Relaxed surfaces of ScN2Ti (P4/nmm)

Miller indices refer to the conventional cell with roughly a = 3.1 Å, c = 17.4 Å. A slab's termination, or an adsorbate's site, needn't be the most stable one. Unless it was free, the lattice is the bulk crystal's, which may come from another functional.

A (001) slab (8 N, 4 Sc and 4 Ti atoms), relaxed in r2SCAN:
16
Lattice="3.0854 0 0 0 3.0854 0 0 0 30.0383" pbc="T T F"
N 0.771 0.771 7.521
Sc 2.314 2.314 7.513
N 2.314 2.314 9.619
Ti 0.771 0.771 9.661
N 0.771 0.771 11.8
Sc 2.314 2.314 11.813
Ti 0.771 0.771 13.963
N 2.314 2.314 14.006
N 0.771 0.771 16.032
Ti 2.314 2.314 16.075
Sc 0.771 0.771 18.225
N 2.314 2.314 18.238
N 0.771 0.771 20.419
Ti 2.314 2.314 20.377
Sc 0.771 0.771 22.525
N 2.314 2.314 22.517

A (001) slab with H added as an adsorbate (1 H, 32 N, 16 Sc and 16 Ti atoms), relaxed in r2SCAN with the first 32 atoms held:
65
Lattice="6.1708 0 0 0 6.1708 0 0 0 30.0383" pbc="T T F"
N 0.771 0.771 6.271
N 3.857 0.771 6.271
Sc 2.314 2.314 6.263
Sc 5.399 2.314 6.263
N 0.771 3.857 6.271
N 3.857 3.857 6.271
Sc 2.314 5.399 6.263
Sc 5.399 5.399 6.263
Ti 0.771 0.771 8.411
Ti 3.857 0.771 8.411
N 2.314 2.314 8.369
N 5.399 2.314 8.369
Ti 0.771 3.857 8.411
Ti 3.857 3.857 8.411
N 2.314 5.399 8.369
N 5.399 5.399 8.369
N 0.771 0.771 10.55
N 3.857 0.771 10.55
Sc 2.314 2.314 10.563
Sc 5.399 2.314 10.563
N 0.771 3.857 10.55
N 3.857 3.857 10.55
Sc 2.314 5.399 10.563
Sc 5.399 5.399 10.563
Ti 0.771 0.771 12.713
Ti 3.857 0.771 12.713
Ti 0.771 3.857 12.713
Ti 3.857 3.857 12.713
N 2.314 2.314 12.756
N 5.399 2.314 12.756
N 2.314 5.399 12.756
N 5.399 5.399 12.756
N 0.771 0.772 14.785
N 3.857 0.771 14.789
Ti 2.313 2.314 14.825
Ti 5.401 2.314 14.825
N 0.771 3.856 14.785
N 3.857 3.857 14.789
Ti 2.317 5.399 14.823
Ti 5.396 5.399 14.823
Sc 0.771 0.77 16.968
Sc 3.857 0.772 16.992
N 2.312 2.314 17.019
N 5.402 2.314 17.019
Sc 0.771 3.858 16.968
Sc 3.857 3.856 16.992
N 2.314 5.399 16.989
N 5.4 5.399 16.989
N 0.771 0.77 19.2
N 3.857 0.791 19.168
Ti 2.259 2.314 19.163
Ti 5.454 2.314 19.163
N 3.857 3.837 19.168
N 0.771 3.858 19.2
Ti 2.267 5.399 19.172
Ti 5.446 5.399 19.172
N 2.374 5.399 21.127
N 5.339 5.399 21.127
Sc 3.857 0.78 21.253
N 2.295 2.314 21.275
N 5.418 2.314 21.275
Sc 3.857 3.848 21.253
Sc 0.771 0.716 21.465
Sc 0.771 3.912 21.465
H 0.771 5.399 23.018

A (001) slab with H added as an adsorbate (1 H, 32 N, 16 Sc and 16 Ti atoms), relaxed in r2SCAN with the first 32 atoms held:
65
Lattice="6.1708 0 0 0 6.1708 0 0 0 30.0383" pbc="T T F"
N 0.771 0.771 6.271
N 3.857 0.771 6.271
Sc 2.314 2.314 6.263
Sc 5.399 2.314 6.263
N 0.771 3.857 6.271
N 3.857 3.857 6.271
Sc 2.314 5.399 6.263
Sc 5.399 5.399 6.263
Ti 0.771 0.771 8.411
Ti 3.857 0.771 8.411
N 2.314 2.314 8.369
N 5.399 2.314 8.369
Ti 0.771 3.857 8.411
Ti 3.857 3.857 8.411
N 2.314 5.399 8.369
N 5.399 5.399 8.369
N 0.771 0.771 10.55
N 3.857 0.771 10.55
Sc 2.314 2.314 10.563
Sc 5.399 2.314 10.563
N 0.771 3.857 10.55
N 3.857 3.857 10.55
Sc 2.314 5.399 10.563
Sc 5.399 5.399 10.563
Ti 0.771 0.771 12.713
Ti 3.857 0.771 12.713
Ti 0.771 3.857 12.713
Ti 3.857 3.857 12.713
N 2.314 2.314 12.756
N 5.399 2.314 12.756
N 2.314 5.399 12.756
N 5.399 5.399 12.756
N 0.771 0.771 14.781
N 3.857 0.771 14.786
Ti 2.316 2.316 14.825
Ti 5.397 2.316 14.825
N 0.771 3.857 14.786
N 3.857 3.857 14.79
Ti 2.316 5.397 14.825
Ti 5.397 5.397 14.825
Sc 0.771 0.771 16.957
Sc 3.857 0.771 16.981
N 2.314 2.314 17.002
N 5.399 2.314 17.002
Sc 0.771 3.857 16.981
Sc 3.857 3.857 17.001
N 2.314 5.399 17.002
N 5.399 5.399 17.002
N 0.771 0.771 19.169
N 3.857 0.771 19.19
Ti 2.276 2.276 19.169
Ti 5.437 2.276 19.169
N 0.771 3.857 19.19
N 3.857 3.857 19.17
Ti 2.276 5.437 19.169
Ti 5.437 5.437 19.169
N 2.323 2.323 21.202
N 5.391 2.323 21.202
N 2.323 5.391 21.202
N 5.391 5.391 21.202
Sc 3.857 0.771 21.318
Sc 0.771 3.857 21.318
Sc 3.857 3.857 21.255
Sc 0.771 0.771 21.529
H 0.771 0.771 23.435
